Relaxed structures: Pm-3m LaPd3(100) on Im-3 IrAs3(100)

4 cells of LaPd3(100) on 1 of IrAs3(100), with [001] along [001]; the film is strained by +1.5% and +1.5% in the plane and −1.4% along its normal. The learned potential PET-MAD placed the film on the substrate, for up to three pairs of terminations. DFT then relaxed up to 6 Å on each side of the interface, with the rest of the substrate held and the rest of the film rigid, and the same atoms of each slab alone.

The interface (72 As, 24 Ir, 12 La and 36 Pd atoms), relaxed in r2SCAN+rVV10:
144
Lattice="8.4924 0 0 0 8.4924 0 0 0 50.4" pbc="T T F"
As 1.118 2.925 6.869
As 7.367 2.917 6.866
As 3.045 8.484 8.221
As 5.441 8.483 8.215
As 4.245 5.404 8.519
As 4.245 3.113 8.607
Ir 2.13 2.113 9.009
Ir 6.36 2.111 9.007
Ir 2.17 6.413 9.111
Ir 6.319 6.414 9.111
As 8.49 1.237 9.821
As 1.257 4.259 9.834
As 7.232 4.261 9.833
As 8.491 7.278 9.821
As 3.011 1.284 11.139
As 5.48 1.284 11.138
As 3.004 7.226 11.145
As 5.486 7.225 11.145
As 1.282 4.242 12.323
As 7.21 4.243 12.323
As 0 1.233 12.406
As 0 7.26 12.406
Ir 2.123 2.123 13.236
Ir 6.369 2.123 13.236
Ir 2.123 6.369 13.236
Ir 6.369 6.369 13.236
As 2.953 0 14.126
As 5.539 0 14.126
As 4.246 3.013 14.066
As 4.246 5.479 14.066
As 1.233 2.953 15.359
As 7.26 2.953 15.359
As 1.233 5.539 15.359
As 7.26 5.539 15.359
As 2.953 0 16.592
As 5.539 0 16.592
As 4.246 3.013 16.652
As 4.246 5.479 16.652
Ir 2.123 2.123 17.482
Ir 6.369 2.123 17.482
Ir 2.123 6.369 17.482
Ir 6.369 6.369 17.482
As 0 1.233 18.312
As 0 7.26 18.312
As 1.293 4.246 18.372
As 7.199 4.246 18.372
As 3.013 1.293 19.605
As 5.479 1.293 19.605
As 3.013 7.199 19.605
As 5.479 7.199 19.605
As 1.293 4.246 20.838
As 7.199 4.246 20.838
As 0 1.233 20.898
As 0 7.26 20.898
Ir 2.123 2.123 21.728
Ir 6.369 2.123 21.728
Ir 2.123 6.369 21.728
Ir 6.369 6.369 21.728
As 2.953 0 22.618
As 5.539 0 22.618
As 4.246 3.013 22.558
As 4.246 5.479 22.558
As 1.233 2.953 23.852
As 7.26 2.953 23.852
As 1.233 5.539 23.852
As 7.26 5.539 23.852
As 2.953 0 25.084
As 5.539 0 25.084
As 4.246 3.013 25.144
As 4.246 5.479 25.144
Ir 2.123 2.123 25.975
Ir 6.369 2.123 25.975
Ir 2.123 6.369 25.975
Ir 6.369 6.369 25.975
As 0 1.23 26.787
As 0 7.267 26.769
As 1.286 4.246 26.897
As 7.206 4.246 26.897
As 3.004 1.29 28.1
As 5.49 1.29 28.101
As 3.003 7.205 28.097
As 5.491 7.204 28.099
As 0 7.265 29.331
As 0.001 1.222 29.36
As 1.261 4.222 29.391
As 7.232 4.222 29.392
Ir 2.118 2.072 30.161
Ir 6.376 2.072 30.162
Ir 2.1 6.385 30.16
Ir 6.394 6.385 30.162
As 4.246 5.419 30.644
As 4.246 3.044 30.775
As 2.575 8.477 31.291
As 5.927 8.478 31.299
Pd 0.001 5.53 31.839
Pd 8.473 8.477 32.788
Pd 2.047 1.859 32.943
Pd 6.417 1.875 32.946
As 1.741 4.258 33.035
As 6.758 4.264 33.032
Pd 4.248 4.56 33.024
Pd 4.243 0.116 33.082
Pd 2.214 6.714 33.058
Pd 6.262 6.705 33.06
La 8.482 2.27 34.999
La 8.482 6.544 35.005
La 4.231 2.313 35.078
Pd 2.124 0.185 35.215
Pd 6.346 0.187 35.213
La 4.235 6.626 35.278
Pd 2.138 4.478 35.44
Pd 6.328 4.476 35.432
Pd 8.48 0.213 37.168
Pd 4.236 0.255 37.233
Pd 2.098 2.288 37.189
Pd 6.37 2.29 37.187
Pd 8.478 4.438 37.211
Pd 2.072 6.626 37.248
Pd 6.396 6.624 37.246
Pd 4.237 4.428 37.266
Pd 2.112 0.215 39.271
Pd 6.359 0.215 39.271
La 4.232 2.338 39.255
La 8.479 2.338 39.255
Pd 2.112 4.461 39.271
Pd 6.359 4.461 39.271
La 4.232 6.584 39.255
La 8.479 6.584 39.255
Pd 4.241 0.215 41.355
Pd 8.487 0.215 41.355
Pd 2.117 2.337 41.356
Pd 6.363 2.337 41.356
Pd 4.241 4.462 41.355
Pd 8.487 4.462 41.355
Pd 2.117 6.583 41.356
Pd 6.363 6.583 41.356
Pd 2.115 0.213 43.135
Pd 6.361 0.213 43.135
Pd 2.115 4.459 43.135
Pd 6.361 4.459 43.135
La 4.237 2.343 43.517
La 8.484 2.343 43.517
La 4.237 6.589 43.517
La 8.484 6.589 43.517

The slab of Im-3 IrAs3(100) alone (72 As and 24 Ir atoms), relaxed in r2SCAN+rVV10:
96
Lattice="8.4924 0 0 0 8.4924 0 0 0 38.4" pbc="T T F"
As 1.118 2.925 6.734
As 7.367 2.917 6.731
As 3.045 8.484 8.086
As 5.441 8.483 8.08
As 4.245 5.404 8.384
As 4.245 3.113 8.472
Ir 2.13 2.113 8.874
Ir 6.36 2.111 8.872
Ir 2.17 6.413 8.975
Ir 6.319 6.414 8.975
As 8.49 1.237 9.685
As 1.257 4.259 9.699
As 7.232 4.261 9.698
As 8.491 7.278 9.686
As 3.011 1.284 11.004
As 5.48 1.284 11.003
As 3.004 7.226 11.01
As 5.486 7.225 11.01
As 1.282 4.242 12.188
As 7.21 4.243 12.188
As 0 1.233 12.271
As 0 7.26 12.271
Ir 2.123 2.123 13.101
Ir 6.369 2.123 13.101
Ir 2.123 6.369 13.101
Ir 6.369 6.369 13.101
As 4.246 3.013 13.931
As 4.246 5.479 13.931
As 2.953 0 13.991
As 5.539 0 13.991
As 1.233 2.953 15.224
As 7.26 2.953 15.224
As 1.233 5.539 15.224
As 7.26 5.539 15.224
As 2.953 0 16.457
As 5.539 0 16.457
As 4.246 3.013 16.517
As 4.246 5.479 16.517
Ir 2.123 2.123 17.347
Ir 6.369 2.123 17.347
Ir 2.123 6.369 17.347
Ir 6.369 6.369 17.347
As 0 1.233 18.177
As 1.293 4.246 18.237
As 7.199 4.246 18.237
As 0 7.26 18.177
As 3.013 1.293 19.47
As 5.479 1.293 19.47
As 3.013 7.199 19.47
As 5.479 7.199 19.47
As 1.293 4.246 20.703
As 7.199 4.246 20.703
As 0 1.233 20.763
As 0 7.26 20.763
Ir 2.123 2.123 21.593
Ir 6.369 2.123 21.593
Ir 2.123 6.369 21.593
Ir 6.369 6.369 21.593
As 4.246 3.013 22.423
As 4.246 5.479 22.423
As 2.953 0 22.483
As 5.539 0 22.483
As 1.233 2.953 23.716
As 7.26 2.953 23.716
As 1.233 5.539 23.716
As 7.26 5.539 23.716
As 2.953 0 24.949
As 5.539 0 24.949
As 4.246 3.013 25.009
As 4.246 5.479 25.009
Ir 2.123 2.123 25.839
Ir 6.369 2.123 25.839
Ir 2.123 6.369 25.839
Ir 6.369 6.369 25.839
As 1.279 4.246 26.642
As 7.213 4.246 26.642
As 0 1.227 26.727
As 0 7.265 26.727
As 2.998 1.289 27.982
As 5.495 1.289 27.983
As 2.998 7.204 27.982
As 5.495 7.205 27.982
As 1.251 4.247 29.09
As 7.241 4.248 29.09
As -0.001 1.23 29.364
As 0 7.266 29.364
Ir 2.119 2.168 30.072
Ir 6.373 2.17 30.072
Ir 2.119 6.326 30.073
Ir 6.373 6.327 30.073
As 4.246 3.123 30.521
As 4.246 5.374 30.524
As 3.009 0.001 30.936
As 5.483 0.002 30.936
As 1.225 4.248 31.662
As 7.268 4.249 31.661

The strained slab of Pm-3m LaPd3(100) alone (12 La and 36 Pd atoms), relaxed in r2SCAN+rVV10:
48
Lattice="8.4924 0 0 0 8.4924 0 0 0 24" pbc="T T F"
Pd 4.228 0.303 6.865
Pd 8.475 0.303 6.865
Pd 2.105 2.425 6.865
Pd 6.352 2.425 6.865
Pd 4.228 4.549 6.865
Pd 8.475 4.549 6.865
Pd 2.105 6.672 6.865
Pd 6.352 6.672 6.865
La 4.229 2.426 8.762
La 8.475 2.426 8.762
La 4.229 6.673 8.762
La 8.475 6.673 8.762
Pd 2.106 0.303 8.856
Pd 6.352 0.303 8.856
Pd 2.106 4.549 8.856
Pd 6.352 4.549 8.856
Pd 4.23 0.304 10.881
Pd 8.476 0.304 10.881
Pd 2.106 2.426 10.881
Pd 6.352 2.426 10.881
Pd 4.23 4.55 10.881
Pd 8.476 4.55 10.881
Pd 2.106 6.673 10.881
Pd 6.352 6.673 10.881
Pd 2.108 0.304 12.895
Pd 6.355 0.304 12.895
La 4.228 2.427 12.879
La 8.475 2.427 12.879
Pd 2.108 4.55 12.895
Pd 6.355 4.55 12.895
La 4.228 6.673 12.879
La 8.475 6.673 12.879
Pd 4.236 0.304 14.979
Pd 8.483 0.304 14.979
Pd 2.113 2.425 14.98
Pd 6.359 2.425 14.98
Pd 4.236 4.551 14.979
Pd 8.483 4.551 14.979
Pd 2.113 6.671 14.98
Pd 6.359 6.671 14.98
Pd 2.111 0.301 16.759
Pd 6.357 0.301 16.759
Pd 2.111 4.548 16.759
Pd 6.357 4.548 16.759
La 4.233 2.432 17.141
La 8.479 2.432 17.141
La 4.233 6.678 17.141
La 8.479 6.678 17.141

The interface (72 As, 24 Ir, 12 La and 36 Pd atoms), relaxed in r2SCAN+rVV10:
144
Lattice="8.4924 0 0 0 8.4924 0 0 0 50.4" pbc="T T F"
As 1.118 2.925 6.791
As 7.367 2.917 6.788
As 3.045 8.484 8.143
As 5.441 8.483 8.137
As 4.245 5.404 8.441
As 4.245 3.113 8.529
Ir 2.13 2.113 8.931
Ir 6.36 2.111 8.929
Ir 2.17 6.413 9.033
Ir 6.319 6.414 9.033
As 8.49 1.237 9.743
As 8.491 7.278 9.743
As 1.257 4.259 9.756
As 7.232 4.261 9.755
As 3.011 1.284 11.061
As 5.48 1.284 11.06
As 3.004 7.226 11.067
As 5.486 7.225 11.067
As 1.282 4.242 12.245
As 7.21 4.243 12.245
As 0 1.233 12.328
As 0 7.26 12.328
Ir 2.123 2.123 13.158
Ir 6.369 2.123 13.158
Ir 2.123 6.369 13.158
Ir 6.369 6.369 13.158
As 2.953 0 14.048
As 5.539 0 14.048
As 4.246 3.013 13.988
As 4.246 5.479 13.988
As 1.233 2.953 15.281
As 7.26 2.953 15.281
As 1.233 5.539 15.281
As 7.26 5.539 15.281
As 2.953 0 16.514
As 5.539 0 16.514
As 4.246 3.013 16.574
As 4.246 5.479 16.574
Ir 2.123 2.123 17.404
Ir 6.369 2.123 17.404
Ir 2.123 6.369 17.404
Ir 6.369 6.369 17.404
As 0 1.233 18.234
As 0 7.26 18.234
As 1.293 4.246 18.294
As 7.199 4.246 18.294
As 3.013 1.293 19.527
As 5.479 1.293 19.527
As 3.013 7.199 19.527
As 5.479 7.199 19.527
As 0 1.233 20.82
As 1.293 4.246 20.76
As 7.199 4.246 20.76
As 0 7.26 20.82
Ir 2.123 2.123 21.651
Ir 6.369 2.123 21.651
Ir 2.123 6.369 21.651
Ir 6.369 6.369 21.651
As 2.953 0 22.541
As 5.539 0 22.541
As 4.246 3.013 22.481
As 4.246 5.479 22.481
As 1.233 2.953 23.774
As 7.26 2.953 23.774
As 1.233 5.539 23.774
As 7.26 5.539 23.774
As 2.953 0 25.007
As 5.539 0 25.007
As 4.246 3.013 25.067
As 4.246 5.479 25.067
Ir 2.123 2.123 25.897
Ir 6.369 2.123 25.897
Ir 2.123 6.369 25.897
Ir 6.369 6.369 25.897
As 0 1.224 26.732
As 1.281 4.246 26.679
As 7.212 4.246 26.679
As 0 7.268 26.732
As 2.998 1.274 28.052
As 5.495 1.274 28.052
As 2.998 7.218 28.052
As 5.495 7.218 28.052
As 1.267 4.247 29.095
As 7.226 4.247 29.095
As 0 1.232 29.347
As 0.001 7.261 29.347
Ir 2.073 2.176 30.119
Ir 6.42 2.176 30.119
Ir 2.074 6.317 30.12
Ir 6.421 6.318 30.12
As 4.246 3.109 30.445
As 4.247 5.385 30.45
As 2.568 0.001 31.378
As 5.925 0.001 31.378
As 1.444 4.248 31.748
As 7.05 4.248 31.747
La 0 2.018 33.294
La 4.247 2.127 33.325
La 4.246 6.374 33.326
La 0 6.483 33.29
Pd 2.113 0.004 33.781
Pd 6.38 0.004 33.781
Pd 2.128 4.25 34.012
Pd 6.365 4.251 34.011
Pd 0 0.004 35.578
Pd 4.246 0.005 35.576
Pd 2.118 2.06 35.597
Pd 6.375 2.06 35.597
Pd 0 4.252 35.649
Pd 4.247 4.251 35.633
Pd 2.117 6.441 35.597
Pd 6.375 6.441 35.597
Pd 2.13 4.251 37.628
Pd 6.362 4.251 37.629
Pd 2.113 0.005 37.662
Pd 6.38 0.005 37.662
La 0 2.134 37.653
La 4.246 2.118 37.652
La 0 6.369 37.653
La 4.246 6.385 37.651
Pd 0 0.006 39.658
Pd 4.247 0.006 39.658
Pd 2.123 2.127 39.659
Pd 6.369 2.127 39.659
Pd 0 4.252 39.658
Pd 4.247 4.252 39.658
Pd 2.123 6.373 39.659
Pd 6.369 6.373 39.659
Pd 2.122 0.003 41.677
Pd 6.368 0.003 41.677
Pd 2.122 4.25 41.677
Pd 6.368 4.25 41.677
La 0.002 2.129 41.793
La 4.248 2.129 41.793
La 0.002 6.375 41.793
La 4.248 6.375 41.793
Pd 4.242 0.004 43.662
Pd 8.489 0.004 43.662
Pd 2.121 2.124 43.662
Pd 6.368 2.124 43.662
Pd 4.242 4.25 43.662
Pd 8.489 4.25 43.662
Pd 2.121 6.37 43.662
Pd 6.368 6.37 43.662

The strained slab of Pm-3m LaPd3(100) alone (12 La and 36 Pd atoms), relaxed in r2SCAN+rVV10:
48
Lattice="8.4924 0 0 0 8.4924 0 0 0 24" pbc="T T F"
La 4.242 2.137 6.927
La 8.488 2.135 6.927
La 4.244 6.382 6.928
La 8.49 6.381 6.928
Pd 2.121 0.009 7.3
Pd 6.368 0.009 7.3
Pd 2.121 4.253 7.3
Pd 6.367 4.254 7.3
Pd 4.245 0.009 9.054
Pd 8.491 0.009 9.054
Pd 2.121 2.131 9.055
Pd 6.367 2.131 9.054
Pd 4.244 4.256 9.054
Pd 8.49 4.255 9.053
Pd 2.122 6.377 9.053
Pd 6.368 6.377 9.053
Pd 2.122 0.009 11.114
Pd 6.369 0.009 11.114
La 4.245 2.132 11.134
La 8.492 2.132 11.134
Pd 2.122 4.255 11.114
Pd 6.368 4.255 11.114
La 4.245 6.379 11.134
La 8.492 6.378 11.134
Pd 0 0.01 13.135
Pd 4.246 0.01 13.135
Pd 2.122 2.131 13.136
Pd 6.369 2.131 13.136
Pd 0 4.256 13.135
Pd 4.246 4.256 13.135
Pd 2.122 6.377 13.136
Pd 6.369 6.377 13.136
Pd 2.121 0.007 15.153
Pd 6.367 0.007 15.153
Pd 2.121 4.254 15.153
Pd 6.367 4.254 15.153
La 0.001 2.133 15.269
La 4.247 2.133 15.269
La 0.001 6.379 15.269
La 4.247 6.379 15.269
Pd 4.242 0.008 17.139
Pd 8.488 0.008 17.139
Pd 2.121 2.128 17.139
Pd 6.367 2.128 17.139
Pd 4.242 4.255 17.139
Pd 8.488 4.255 17.139
Pd 2.121 6.375 17.139
Pd 6.367 6.375 17.139
